Relaxed point defects in TiIn4O8 (R3)

Each is one defect in a periodic cell, named by the atoms that it adds and removes. Nearby atoms may have rearranged, and its site needn't be the most stable one. Unless it was free, the lattice is the bulk crystal's, which may come from another functional.

Ti in place of one O atom (In24O47Ti7, charge +2), loosely relaxed in r2SCAN:
78
Lattice="7.0344 -4.0613 5.8832 -7.0344 -4.0613 5.8832 0 -8.1226 -5.8832" pbc="T T T"
Ti -0.228 -9.792 -3.161
In -1.85 -7.11 -2.742
O 1.467 -9.171 -2.57
O 0.165 -6.094 -2.386
O 3.67 -10.007 -0.852
O -3.537 -10.279 -0.796
O -0.323 -10.096 -0.774
O -0.216 -3.704 -0.758
O 1.832 -7.329 -0.525
O -1.624 -6.929 -0.436
Ti 3.688 -12.038 -0.165
In 1.668 -9.424 -0.193
In 0.213 -5.891 -0.233
In -0.047 -12.155 0.042
In -1.998 -8.999 -0.047
In 3.459 -6.066 0.03
In -3.565 -6.107 0.053
In -3.867 -12.158 0.205
In 5.463 -9.36 0.203
O 1.977 -4.537 0.295
O 1.936 -11.551 0.509
O -4 -8.11 0.773
O 0.107 -1.634 0.938
O 4.876 -11.325 0.989
O -5.307 -10.737 1.03
O 1.796 -9.326 1.902
O 0.144 -5.892 1.868
O -1.827 -9.034 2.003
O -0.232 -11.92 2.157
O 3.24 -6.473 2.223
O -3.232 -5.9 2.165
In 1.286 -3.652 2.184
O -3.213 -12.038 2.324
O 5.107 -8.958 2.318
O -1.715 -3.082 2.427
In 0.23 -14.022 2.818
Ti -3.217 -7.966 2.826
In 4.896 -4.924 2.759
Ti 1.445 -10.926 2.884
In 6.997 -8.111 2.941
In -3.49 -14.042 2.961
In 3.591 -13.913 2.992
In -5.046 -11.111 3.11
Ti 1.532 -6.091 3.133
In -1.701 -10.772 3.201
In 3.283 -8.422 3.179
In -1.576 -5.158 3.211
O 2.917 -4.144 3.444
O -5.059 -7.383 3.608
O 1.894 -12.706 3.657
O 3.142 -10.46 3.823
O -3.599 -9.624 3.766
O -2.095 -7.201 4.04
O 0.27 -10.266 4.082
O 0.452 -4.881 4.058
O 1.48 -7.49 4.163
O -5.188 -5.064 4.803
O 4.967 -5.016 4.801
O 0.038 -14.031 4.887
O -1.963 -11.431 5.297
O 3.857 -8.095 5.323
O -2.004 -4.732 5.324
Ti -5.519 -6.773 5.453
Ti 1.66 -13.385 5.755
In -0.255 -10.28 6.14
In -1.853 -6.807 6.116
In 5.261 -6.671 6.052
In 1.99 -7.205 6.23
O 1.567 -9.296 6.501
O -1.917 -8.902 6.473
O 0.178 -6.161 6.529
O 0.38 -12.29 6.717
O -4.006 -6.275 6.72
O 3.412 -5.612 6.719
O -0.319 -10.096 8.387
O 1.962 -7.221 8.425
O -1.683 -6.853 8.356
In 1.756 -9.329 8.629

Ti in place of one O atom (In24O47Ti7, charge +4), loosely relaxed in r2SCAN:
78
Lattice="7.0344 -4.0613 5.8832 -7.0344 -4.0613 5.8832 0 -8.1226 -5.8832" pbc="T T T"
In -0.037 -4.15 -2.894
O 1.614 -9.327 -2.389
O 0.149 -6.202 -2.382
O 3.783 -10.068 -0.759
O -3.559 -10.396 -0.722
O -0.236 -3.911 -0.723
O -0.3 -10.125 -0.571
O 1.836 -7.319 -0.476
O -1.702 -7.03 -0.488
In 1.755 -9.411 -0.151
In 0.158 -6.008 -0.157
Ti 1.532 -2.959 -0.187
Ti -5.309 -9.393 -0.144
In -2.034 -9.065 -0.007
In 3.48 -6.042 0.02
In -3.78 -12.289 0.195
In 5.463 -9.327 0.243
In -1.742 -2.785 0.207
O 2.092 -11.598 0.562
O -4.11 -8.242 0.742
O 1.944 -4.551 0.651
O 5.341 -11.498 0.914
O 0.193 -1.816 0.946
O -5.584 -11.112 0.958
O 1.753 -9.308 1.933
O 0.085 -5.99 1.923
O -1.9 -9.095 2.029
O -0.155 -11.975 2.165
O 3.406 -6.354 2.162
O -3.296 -6.046 2.169
O -3.223 -12.127 2.313
O 5.03 -9.001 2.347
O -1.859 -3.285 2.349
In 0.239 -14.071 2.791
In -5.273 -5.303 2.786
In 5.023 -4.979 2.761
Ti 1.425 -10.88 2.924
Ti -3.214 -8.022 2.908
Ti 1.654 -5.472 2.868
In 3.607 -13.969 2.981
In 3.483 -2.039 2.951
In -5.079 -11.261 3.118
In 5.147 -11.151 3.112
In 3.182 -8.27 3.146
In -1.526 -5.297 3.134
In -0.146 -2.242 3.092
In -1.725 -10.857 3.174
O 3.093 -10.492 3.8
O -3.688 -9.684 3.773
O -5.038 -7.351 3.827
O 0.479 -4.219 3.758
O 3.175 -4.184 3.766
O 1.752 -12.811 3.898
O -2.048 -7.294 4.048
O 1.68 -6.823 4.034
O 0.236 -10.207 4.066
O 5.565 -4.946 4.846
O -0.033 -14.551 4.888
O -5.557 -4.892 4.866
O -1.915 -4.807 5.237
O -1.936 -11.451 5.261
O 3.809 -8.147 5.257
Ti 3.719 -3.942 5.648
In 3.422 -10.215 5.915
In 0.049 -4.088 5.894
In -0.232 -10.33 6.126
In 2.006 -7.197 6.115
In -1.797 -6.849 6.1
O 1.563 -9.292 6.487
O -1.847 -8.923 6.454
O 0.221 -6.149 6.465
O -3.941 -6.275 6.618
O 3.551 -5.634 6.568
O 0.33 -12.465 6.656
O -0.256 -10.231 8.347
O -1.665 -6.887 8.327
O 1.992 -7.221 8.354
Ti -0.021 -8.14 11.668

Ti in place of one O atom (In24O47Ti7, charge +6), loosely relaxed in r2SCAN:
78
Lattice="7.0344 -4.0613 5.8832 -7.0344 -4.0613 5.8832 0 -8.1226 -5.8832" pbc="T T T"
O 1.627 -9.33 -2.504
O -1.754 -8.979 -2.505
O 0.273 -6.2 -2.491
O 3.752 -10.135 -0.869
O -0.136 -3.952 -0.858
O -3.572 -10.281 -0.757
O -0.15 -10.204 -0.55
O 1.943 -7.33 -0.546
O -1.646 -6.947 -0.538
In 1.807 -9.419 -0.262
In -1.837 -9.052 -0.303
In 0.282 -6.003 -0.234
In 5.391 -9.356 0.126
In -1.675 -2.859 0.123
O 2.124 -11.678 0.609
O 2.05 -4.603 0.59
O 5.23 -11.446 0.883
O -5.457 -11.128 0.851
O 0.305 -2.04 0.878
O -2.294 -9.044 1.701
O 1.938 -9.359 1.814
O 0.144 -6.005 1.833
O -0.146 -11.991 2.06
O 3.522 -6.357 2.121
O -3.408 -6.116 2.126
O -3.15 -12.142 2.247
O 5.22 -8.867 2.202
O -1.868 -3.42 2.242
Ti 1.555 -10.965 2.735
Ti 1.717 -5.468 2.803
Ti -5.196 -5.388 2.759
In -6.886 -8.196 2.888
In 3.481 -2.088 2.863
In 5.267 -10.962 3.019
In -1.656 -10.81 3.023
In 3.251 -8.26 3.033
Ti -3.164 -8.018 3.003
In -0.137 -2.277 3.029
In -4.97 -11.292 3.061
In -1.45 -5.355 3.06
O 1.882 -12.923 3.599
O 3.204 -10.54 3.715
O -4.93 -7.41 3.715
O 0.488 -4.265 3.688
O 3.143 -4.21 3.716
O -3.499 -9.732 3.801
O 0.323 -10.235 3.857
O 1.723 -6.857 3.927
O -1.85 -7.343 3.984
O -5.312 -5.031 4.638
O -0.029 -14.326 4.835
O 5.42 -5.094 4.803
O 3.876 -8.129 5.107
O -1.738 -11.487 5.22
O -1.87 -4.839 5.157
Ti 1.624 -13.634 5.484
Ti 3.684 -4.022 5.602
Ti -5.403 -7.076 5.657
In 3.566 -10.094 5.813
In -7.027 -4.166 5.81
In 0.102 -4.144 5.817
In -0.052 -10.32 5.946
In -3.41 -10.174 5.892
In 2.04 -7.235 5.993
In -3.685 -4.162 6.004
In -1.747 -6.894 6.059
O 1.704 -9.315 6.433
O -1.679 -8.982 6.429
O 0.278 -6.209 6.406
O 1.061 -12.293 6.576
O -3.851 -6.307 6.552
O 3.535 -5.744 6.592
O 0.07 -10.139 8.322
O -1.636 -6.936 8.294
O 1.921 -7.533 8.363
In -1.907 -9.075 8.607
In 0.228 -5.957 8.552
In 3.559 -6.098 8.755

Ti in place of one O atom (In24O47Ti7, charge +3, atomic moments summing to 0.8 μB), loosely relaxed in r2SCAN:
78
Lattice="7.0344 -4.0613 5.8832 -7.0344 -4.0613 5.8832 0 -8.1226 -5.8832" pbc="T T T"
Ti -0.565 -9.835 -2.731
In -1.826 -7.074 -2.732
O 1.554 -9.398 -2.464
O 0.176 -6.086 -2.347
O -3.621 -10.333 -0.765
O -0.399 -10.046 -0.763
O 3.771 -10.024 -0.796
O -0.19 -3.695 -0.798
O 1.831 -7.336 -0.541
O -1.668 -6.939 -0.458
In 1.738 -9.436 -0.202
In 0.18 -5.932 -0.184
Ti 3.746 -12.068 -0.146
In -2.119 -8.988 -0.034
In 3.47 -6.068 0.005
In -3.906 -12.234 0.193
In 5.501 -9.364 0.241
O 1.945 -11.545 0.41
O 1.904 -4.546 0.48
O -4.03 -8.128 0.766
O 4.92 -11.368 1.031
O -5.372 -10.813 1.054
O 0.093 -2.01 1.327
O 1.805 -9.316 1.885
O 0.051 -6.09 1.893
O -1.814 -9.03 1.988
O -0.224 -11.883 2.095
O 3.277 -6.445 2.155
O -3.301 -5.936 2.173
In 1.553 -3.204 2.209
O -3.208 -12.009 2.301
O 5.073 -8.956 2.328
O -1.9 -3.139 2.517
In 0.257 -13.964 2.774
Ti -3.197 -7.998 2.799
In 4.928 -4.943 2.761
Ti 1.447 -10.897 2.875
In 6.947 -8.135 2.922
Ti 1.563 -5.85 2.945
In 3.508 -13.948 3.007
In -3.236 -13.934 3.051
In -5.086 -11.199 3.123
In -1.682 -10.751 3.19
In 3.242 -8.355 3.185
In -1.59 -5.194 3.162
O 2.986 -4.113 3.424
O 1.885 -12.682 3.637
O -5.044 -7.488 3.577
O 0.43 -4.415 3.719
O 3.144 -10.431 3.806
O -3.604 -9.65 3.757
O -2.117 -7.218 4.037
O 0.277 -10.225 4.064
O 1.553 -7.155 4.107
O -5.278 -5.17 4.834
O 5.011 -5.052 4.817
O 0.04 -14.043 4.861
O -1.946 -11.443 5.268
O 3.876 -8.084 5.328
Ti -5.459 -6.96 5.296
O -1.991 -4.761 5.302
Ti 1.622 -13.458 5.776
In -0.023 -4.049 5.84
In 3.436 -10.16 5.925
In -0.25 -10.289 6.119
In -1.818 -6.822 6.099
In 5.308 -6.687 6.131
In 2.016 -7.173 6.181
O 0.204 -6.115 6.437
O 1.548 -9.256 6.465
O -1.907 -8.906 6.464
O 0.37 -12.308 6.718
O 3.424 -5.605 6.731
O -3.981 -6.295 6.751
O -1.589 -6.874 8.327
O -0.291 -10.118 8.372
O 1.905 -7.215 8.396
In 1.727 -9.299 8.617

Ti in place of one O atom (In24O47Ti7, charge +5, atomic moments summing to 0.7 μB), loosely relaxed in r2SCAN:
78
Lattice="7.0344 -4.0613 5.8832 -7.0344 -4.0613 5.8832 0 -8.1226 -5.8832" pbc="T T T"
O 1.629 -9.33 -2.504
O -1.751 -8.981 -2.513
O 0.274 -6.201 -2.496
O 3.752 -10.132 -0.87
O -0.133 -3.951 -0.858
O -3.565 -10.284 -0.759
O -0.155 -10.204 -0.551
O -1.633 -6.94 -0.55
O 1.948 -7.33 -0.545
In 1.804 -9.418 -0.263
In -1.842 -9.041 -0.302
In 0.282 -6.004 -0.235
In 5.396 -9.352 0.123
In -1.68 -2.872 0.118
O 2.126 -11.673 0.609
O 2.05 -4.6 0.593
O 5.228 -11.451 0.874
O -5.451 -11.119 0.851
O 0.307 -2.04 0.876
O -2.284 -9.045 1.713
O 1.908 -9.347 1.814
O 0.15 -6.011 1.837
O -0.145 -11.991 2.058
O 3.514 -6.357 2.121
O -3.145 -12.143 2.246
O 5.206 -8.866 2.199
O -3.41 -6.102 2.152
O -1.864 -3.42 2.237
Ti 1.551 -10.959 2.729
Ti 1.718 -5.473 2.806
Ti -5.193 -5.382 2.766
In -6.89 -8.199 2.882
In 3.484 -2.087 2.863
In 5.271 -10.962 3.014
In -1.653 -10.802 3.021
In 3.249 -8.269 3.036
Ti -3.164 -8.011 3.006
In -0.137 -2.274 3.026
In -4.969 -11.287 3.056
In -1.453 -5.352 3.055
O 1.883 -12.923 3.594
O 3.206 -10.546 3.687
O -4.929 -7.404 3.722
O 0.49 -4.263 3.687
O 3.144 -4.212 3.72
O -3.51 -9.721 3.804
O 0.332 -10.234 3.866
O 1.724 -6.857 3.935
O -1.842 -7.347 3.985
O -5.315 -5.026 4.647
O -0.026 -14.319 4.832
O 5.419 -5.102 4.804
O 3.868 -8.156 5.117
O -1.745 -11.48 5.209
O -1.865 -4.843 5.157
Ti 1.637 -13.625 5.481
Ti 3.686 -4.024 5.602
Ti -5.403 -7.076 5.655
In 3.538 -10.143 5.809
In -7.025 -4.161 5.811
In 0.104 -4.143 5.816
In -3.412 -10.171 5.891
In -0.054 -10.328 5.953
In 2.044 -7.246 6.002
In -3.683 -4.162 6.002
In -1.745 -6.896 6.06
O 1.692 -9.315 6.448
O -1.681 -8.985 6.43
O 0.28 -6.211 6.405
O 1.058 -12.283 6.574
O -3.847 -6.307 6.551
O 3.532 -5.746 6.586
O 0.067 -10.138 8.331
O -1.635 -6.941 8.295
O 1.929 -7.522 8.366
In -1.903 -9.083 8.609
In 0.231 -5.958 8.554
In 3.563 -6.095 8.753

Ti in place of one In atom (In23O48Ti7, charge +1), loosely relaxed in r2SCAN:
78
Lattice="7.0344 -4.0613 5.8832 -7.0344 -4.0613 5.8832 0 -8.1226 -5.8832" pbc="T T T"
In 3.444 -10.149 -2.943
O 0.212 -6.168 -2.46
O 1.567 -9.261 -2.411
O -1.831 -8.931 -2.391
O -3.552 -10.592 -0.82
O 3.752 -10.055 -0.822
O -0.215 -3.876 -0.832
O -0.259 -10.129 -0.476
O 1.855 -7.295 -0.505
O -1.639 -6.893 -0.505
In 1.764 -9.406 -0.165
In -2.033 -9.013 -0.17
In 0.222 -5.91 -0.194
Ti 3.766 -12.077 -0.126
Ti -3.862 -12.251 0.148
In 5.497 -9.36 0.192
O -4.024 -8.215 0.515
O 2.014 -11.576 0.631
O 2.013 -4.551 0.572
O -5.206 -10.964 0.939
O 0.316 -2.181 1.013
O 4.943 -11.36 1.06
O 1.803 -9.281 1.919
O -1.92 -9.068 1.926
O 0.091 -5.889 1.881
O -0.201 -12.005 2.147
O 3.407 -6.345 2.104
O -3.258 -6.052 2.114
O -3.208 -12.15 2.152
O 5.086 -8.856 2.301
O -1.92 -3.331 2.281
In 0.215 -14.057 2.781
Ti 1.532 -10.966 2.811
Ti 1.684 -5.362 2.829
In -5.251 -5.35 2.78
In 4.982 -4.955 2.768
In 3.51 -14.173 2.919
In -6.993 -8.141 2.939
Ti -3.202 -7.991 2.852
In -5.037 -11.25 3.081
In 5.209 -10.913 3.128
In -1.7 -10.838 3.102
In 3.189 -8.213 3.121
In -1.532 -5.27 3.133
In -0.207 -2.205 3.117
O 2.971 -4.071 3.538
O 1.97 -12.822 3.636
O -5.008 -7.418 3.64
O 3.157 -10.439 3.739
O -3.605 -9.71 3.722
O 0.337 -4.231 3.787
O 0.314 -10.321 3.995
O -2.049 -7.251 4.039
O 1.716 -6.744 3.999
O 5.077 -5.058 4.838
O 0.053 -14.111 4.863
O -5.027 -5.022 4.896
O -1.917 -11.453 5.214
O 3.81 -8.114 5.229
O -2.067 -4.72 5.316
Ti 1.696 -13.523 5.681
Ti -5.467 -6.908 5.748
In 3.45 -10.186 5.865
In -3.518 -10.099 5.863
In 0.009 -4.074 5.902
In 5.328 -6.787 6.04
In -0.202 -10.338 6.075
In 1.978 -7.187 6.07
In -1.848 -6.822 6.117
O 1.582 -9.293 6.423
O -1.815 -8.912 6.421
O 0.168 -6.153 6.412
O 0.409 -12.387 6.695
O -3.885 -6.231 6.689
O 3.437 -5.667 6.686
O -0.244 -10.129 8.349
O 1.844 -7.326 8.326
O -1.664 -6.894 8.348

In in place of one O atom (In25O47Ti6, charge +1), loosely relaxed in r2SCAN:
78
Lattice="7.0344 -4.0613 5.8832 -7.0344 -4.0613 5.8832 0 -8.1226 -5.8832" pbc="T T T"
In 3.471 -10.148 -2.924
In -0.163 -10.315 -2.68
O 0.248 -6.06 -2.5
O 1.608 -9.253 -2.371
O -1.782 -8.905 -2.434
O -3.495 -10.496 -0.877
O 3.745 -10.071 -0.817
O -0.089 -3.801 -0.658
O -1.57 -6.868 -0.573
O -0.237 -10.159 -0.485
O 1.883 -7.289 -0.496
Ti -5.145 -9.488 -0.407
In 1.774 -9.411 -0.17
In -1.969 -8.974 -0.22
In 0.284 -5.873 -0.206
Ti 1.533 -2.785 -0.001
In 5.471 -9.386 0.128
In -3.782 -12.302 0.206
O -4.04 -8.127 0.317
In -1.627 -2.58 0.343
O 2.064 -11.581 0.641
O 2.023 -4.596 0.701
O 5.034 -11.433 0.988
O -5.189 -10.74 1.043
O 0.377 -2.019 1.152
O -1.928 -9.13 1.847
O 1.543 -9.311 1.881
In -6.17 -8.596 1.937
O 0.127 -5.952 1.88
O -0.186 -12.022 2.128
O 4.837 -8.965 2.122
O 3.44 -6.369 2.12
O -3.125 -6.07 2.073
O -3.158 -12.161 2.318
O -1.847 -3.327 2.331
In -5.172 -5.42 2.747
In 0.277 -14.075 2.758
Ti 1.516 -11.014 2.794
Ti 1.726 -5.336 2.771
Ti -3.053 -8.008 2.862
In -3.462 -2.009 2.892
In 2.889 -8.254 3.037
In -4.979 -11.257 3.146
In -1.652 -10.854 3.135
In 5.23 -10.906 3.06
In -1.438 -5.304 3.127
O -4.891 -7.593 3.278
O 2.023 -12.833 3.497
In 5.695 -7.58 3.523
O 3.048 -4.076 3.579
O 3.131 -10.421 3.686
O -3.482 -9.722 3.781
O 0.438 -4.213 3.752
O 0.334 -10.374 4.033
O -1.9 -7.308 4.041
O 1.69 -6.735 3.989
O -5.129 -5.306 4.829
O 5.183 -5.045 4.832
O 0.103 -13.906 4.862
O 3.941 -8.077 5.171
O -1.894 -4.806 5.238
O -1.849 -11.44 5.295
Ti 3.794 -3.96 5.719
In 3.544 -10.13 5.822
In -3.492 -10.077 5.898
In 0.085 -4.103 5.886
In -0.193 -10.255 6.084
In 2.053 -7.194 6.054
In -1.769 -6.808 6.103
O 1.653 -9.29 6.399
O -1.794 -8.87 6.44
O 0.261 -6.173 6.434
O -3.812 -6.334 6.74
O 3.478 -5.667 6.674
O -0.206 -10.097 8.308
O 1.915 -7.363 8.352
O -1.61 -6.837 8.366
In -2.039 -8.9 8.639

In in place of one O atom (In25O47Ti6, charge +3), loosely relaxed in r2SCAN:
78
Lattice="7.0344 -4.0613 5.8832 -7.0344 -4.0613 5.8832 0 -8.1226 -5.8832" pbc="T T T"
In -0.017 -4.146 -2.885
In -1.881 -7.073 -2.751
O 1.582 -9.308 -2.394
O 0.152 -6.224 -2.394
O 3.742 -10.063 -0.763
O -3.536 -10.372 -0.743
O -0.229 -3.942 -0.734
O -0.3 -10.127 -0.537
O 1.835 -7.313 -0.459
O -1.698 -7.024 -0.473
In 0.16 -6.006 -0.152
Ti 1.565 -2.98 -0.174
In 1.746 -9.405 -0.147
In -2.03 -9.057 0.01
In 3.488 -6.053 0.043
In -3.757 -12.281 0.203
In 5.442 -9.314 0.247
In -1.753 -2.811 0.216
O 2.051 -11.593 0.605
O 1.953 -4.587 0.679
O -4.086 -8.213 0.751
O 5.184 -11.447 0.949
O -5.451 -11.008 0.98
O 0.218 -1.985 0.975
O 1.757 -9.302 1.943
O 0.076 -5.98 1.936
O -1.903 -9.099 2.047
O -0.171 -11.973 2.179
O 3.405 -6.363 2.177
O -3.289 -6.046 2.182
O -3.205 -12.153 2.33
O 5.045 -8.972 2.361
O -1.902 -3.297 2.365
In 0.22 -14.049 2.819
In -5.256 -5.317 2.811
In 5.001 -4.991 2.796
Ti 1.445 -10.897 2.921
Ti -3.234 -8.019 2.927
Ti 1.656 -5.448 2.881
In 3.574 -13.989 2.981
In 3.462 -2.059 2.966
In -5.058 -11.257 3.138
In -0.182 -2.238 3.119
In -1.719 -10.862 3.202
In 3.182 -8.262 3.164
In -1.535 -5.299 3.162
O 3.087 -4.155 3.748
O 3.111 -10.462 3.804
O -3.647 -9.714 3.794
O -5.027 -7.448 3.805
O 0.428 -4.227 3.774
O 1.832 -12.767 3.853
O 0.255 -10.238 4.082
O -2.068 -7.292 4.076
O 1.688 -6.805 4.053
O -0.03 -14.327 4.915
O 5.349 -5.054 4.88
O -5.373 -5.026 4.898
O -1.934 -11.446 5.292
O 3.797 -8.148 5.276
O -1.915 -4.812 5.268
Ti 1.728 -13.407 5.729
Ti 3.675 -3.96 5.666
In 3.428 -10.203 5.929
In 0.033 -4.095 5.914
In 7.018 -4.077 5.866
In 1.992 -7.196 6.141
In -1.808 -6.859 6.137
In -0.223 -10.327 6.152
O 1.567 -9.288 6.5
O -1.839 -8.933 6.478
O 0.204 -6.157 6.486
O 3.483 -5.638 6.641
O 0.358 -12.412 6.701
O -3.911 -6.327 6.676
O -0.241 -10.199 8.391
O 1.933 -7.238 8.398
O -1.658 -6.917 8.376

In in place of one O atom (In25O47Ti6, charge +5), loosely relaxed in r2SCAN:
78
Lattice="7.0344 -4.0613 5.8832 -7.0344 -4.0613 5.8832 0 -8.1226 -5.8832" pbc="T T T"
O 1.562 -9.308 -2.352
O -1.825 -8.924 -2.444
O 0.222 -6.157 -2.397
O -3.655 -10.398 -0.855
O 3.745 -10.124 -0.813
O -0.155 -3.871 -0.803
O 1.927 -7.255 -0.544
O -1.662 -6.922 -0.5
O -0.297 -10.121 -0.369
In -2.064 -9.035 -0.315
In 1.79 -9.374 -0.163
In 0.227 -5.929 -0.178
Ti 3.868 -12.09 -0.132
Ti -5.404 -9.555 -0.129
Ti 1.479 -2.791 -0.098
In 5.526 -9.442 0.186
In -1.674 -2.686 0.155
O 1.999 -11.45 0.816
O 1.885 -4.687 0.819
O -5.366 -10.918 1.032
O -3.641 -8.36 0.967
O 5.026 -11.395 1.059
O 0.296 -2.111 1.061
O 1.662 -9.044 1.936
O -0.014 -6.235 1.922
O -0.231 -12.033 2.137
O 3.496 -6.339 2.153
O -3.341 -5.989 2.185
O -1.928 -3.293 2.248
O -3.248 -12.23 2.264
O 5.16 -8.893 2.256
Ti 1.574 -11.076 2.684
Ti 1.788 -5.257 2.721
Ti -3.429 -7.965 2.829
In 3.493 -14.143 2.882
In -6.988 -8.162 2.933
In 3.418 -2.096 2.921
In 0.119 -8.062 3.035
In -5.049 -11.276 3.102
In 5.239 -10.913 3.121
In 3.341 -8.215 3.122
In -1.571 -5.214 3.074
In -0.213 -2.192 3.117
In -1.738 -11.152 3.262
O 1.946 -12.685 3.542
O -3.34 -9.755 3.574
O 2.969 -4.132 3.583
O 3.127 -10.376 3.697
O -4.964 -7.6 3.668
O 0.364 -4.247 3.685
O 0.105 -10.065 3.822
O -1.789 -7.438 3.78
O 1.654 -6.883 3.911
O 0.087 -14.116 4.823
O -5.261 -5.243 4.816
O 5.136 -5.019 4.825
O 3.875 -8.08 5.236
O -1.98 -4.851 5.187
O -1.875 -11.535 5.338
In -3.49 -10.093 5.886
In 3.503 -10.138 5.892
In 0.012 -4.1 5.854
In -0.172 -10.343 6.036
In 2.024 -7.171 6.035
In -1.827 -6.861 6.028
In -3.861 -4.195 6.02
O 1.609 -9.298 6.35
O -1.796 -8.923 6.358
O 0.198 -6.162 6.357
O 3.409 -5.609 6.645
O 0.597 -12.32 6.679
O -3.88 -6.416 6.656
O -0.208 -10.174 8.295
O 1.847 -7.277 8.284
O -1.671 -6.921 8.304
In 1.728 -9.339 8.63
In -1.963 -9.02 8.629
In 0.191 -5.973 8.609

In in place of one O atom (In25O47Ti6, charge +4, atomic moments summing to 0.6 μB), loosely relaxed in r2SCAN:
78
Lattice="7.0344 -4.0613 5.8832 -7.0344 -4.0613 5.8832 0 -8.1226 -5.8832" pbc="T T T"
In 3.474 -10.176 -2.905
In 0.006 -4.109 -2.883
O 1.599 -9.3 -2.388
O 0.173 -6.19 -2.406
O -3.506 -10.37 -0.775
O 3.756 -10.089 -0.738
O -0.234 -3.934 -0.726
O -0.299 -10.125 -0.576
O 1.837 -7.308 -0.465
O -1.689 -7.059 -0.547
In 0.165 -6 -0.157
Ti 1.568 -2.975 -0.165
In 1.749 -9.398 -0.146
In -2.017 -9.072 0.024
In 3.491 -6.046 0.044
In -3.754 -12.284 0.204
In 5.45 -9.3 0.239
In -1.761 -2.801 0.223
O 2.036 -11.596 0.601
O -4.066 -8.224 0.739
O 1.949 -4.583 0.684
O 5.196 -11.459 1.032
O -5.43 -10.991 0.97
O 0.215 -1.981 0.986
O 1.76 -9.31 1.94
O 0.056 -5.971 1.923
O -1.878 -9.09 2.053
O -0.172 -11.973 2.178
O 3.394 -6.352 2.181
O -3.275 -6.041 2.168
O -3.198 -12.149 2.331
O 5.052 -8.894 2.346
O -1.9 -3.242 2.408
In 0.19 -14.053 2.815
In -5.263 -5.346 2.812
In 4.995 -4.992 2.808
Ti 1.449 -10.912 2.904
Ti -3.224 -8.019 2.929
Ti 1.651 -5.468 2.869
In 3.467 -14.122 2.974
In -5.042 -11.246 3.136
In 5.167 -10.952 3.121
In -0.102 -2.304 3.105
In -1.712 -10.856 3.207
In 3.162 -8.248 3.165
In -1.54 -5.303 3.172
O 1.863 -12.798 3.817
O 3.134 -10.472 3.781
O -3.641 -9.706 3.792
O -5.021 -7.437 3.805
O 0.427 -4.261 3.783
O 3.073 -4.162 3.773
O 1.667 -6.826 4.044
O 0.281 -10.26 4.084
O -2.07 -7.291 4.081
O -0.034 -14.323 4.918
O -5.375 -5.021 4.905
O 5.331 -5.036 4.906
O -1.932 -11.441 5.287
O 3.796 -8.149 5.279
O -1.921 -4.813 5.268
Ti 1.725 -13.402 5.736
Ti 3.652 -3.966 5.678
In 3.43 -10.216 5.917
In 0.02 -4.1 5.916
In 7.017 -4.074 5.87
In 1.962 -7.219 6.125
In -1.814 -6.862 6.14
In -0.23 -10.318 6.152
O 1.574 -9.312 6.491
O -1.843 -8.931 6.484
O 0.194 -6.156 6.485
O 0.374 -12.403 6.698
O -3.915 -6.325 6.688
O 3.469 -5.65 6.687
O -0.248 -10.184 8.394
O 1.86 -7.291 8.381
O -1.672 -6.924 8.383

In in place of one Ti atom (In25O48Ti5, charge -1), loosely relaxed in r2SCAN:
78
Lattice="7.0344 -4.0613 5.8832 -7.0344 -4.0613 5.8832 0 -8.1226 -5.8832" pbc="T T T"
In 0.024 -4.09 -2.92
O 1.598 -9.292 -2.419
O -1.791 -8.918 -2.415
O 0.204 -6.183 -2.411
O -3.603 -10.42 -0.837
O 3.791 -10.084 -0.825
O -0.251 -3.905 -0.799
O -0.214 -10.152 -0.538
O 1.847 -7.349 -0.461
O -1.637 -6.897 -0.479
In 1.788 -9.446 -0.171
In -2.009 -9.035 -0.192
In 0.236 -5.931 -0.17
Ti 3.799 -12.082 -0.14
Ti -5.321 -9.428 -0.143
In -3.826 -12.272 0.204
In 5.531 -9.372 0.2
In -1.69 -2.725 0.199
O -4.015 -8.139 0.512
O 2.045 -11.595 0.593
O 1.985 -4.634 0.592
O 0.303 -2.206 1.037
O 4.972 -11.358 1.063
O -5.266 -10.782 1.076
O -1.778 -9.237 1.827
O 1.83 -9.306 1.908
O 0.107 -5.931 1.896
O -0.184 -11.996 2.133
O 3.436 -6.376 2.117
O -3.286 -5.9 2.12
O -3.189 -12.21 2.299
O 5.09 -8.865 2.309
O -1.895 -3.339 2.319
In 0.239 -14.04 2.769
Ti 1.523 -10.986 2.825
In -3.241 -8.018 2.759
Ti 1.693 -5.374 2.799
In -5.275 -5.347 2.811
In 4.99 -4.954 2.766
In 3.53 -14.173 2.934
In 3.471 -2.066 2.921
In -5.023 -11.27 3.145
In -1.697 -10.861 3.128
In 5.206 -10.909 3.147
In 3.18 -8.227 3.13
In -0.183 -2.22 3.114
In -1.503 -5.31 3.173
O 1.992 -12.757 3.538
O 3.032 -4.093 3.542
O -5.106 -7.442 3.686
O 3.172 -10.408 3.762
O -3.566 -9.849 3.78
O 0.419 -4.231 3.757
O 0.331 -10.352 4.028
O -1.788 -7.208 4.033
O 1.74 -6.749 3.997
O 0.095 -14.072 4.848
O 5.111 -5.064 4.849
O -5.221 -5.161 4.888
O 3.824 -8.093 5.238
O -1.89 -11.487 5.264
O -1.93 -4.722 5.301
Ti -5.491 -6.921 5.717
In -3.514 -10.122 5.88
In 3.462 -10.147 5.889
In 0.043 -4.081 5.887
In -0.208 -10.334 6.095
In 1.997 -7.183 6.076
In -1.799 -6.844 6.056
O 1.563 -9.27 6.427
O -1.816 -8.934 6.438
O 0.226 -6.144 6.437
O 0.41 -12.353 6.724
O -3.863 -6.37 6.675
O 3.471 -5.669 6.695
O 1.862 -7.314 8.34
O -1.621 -6.903 8.331
O -0.266 -10.139 8.354
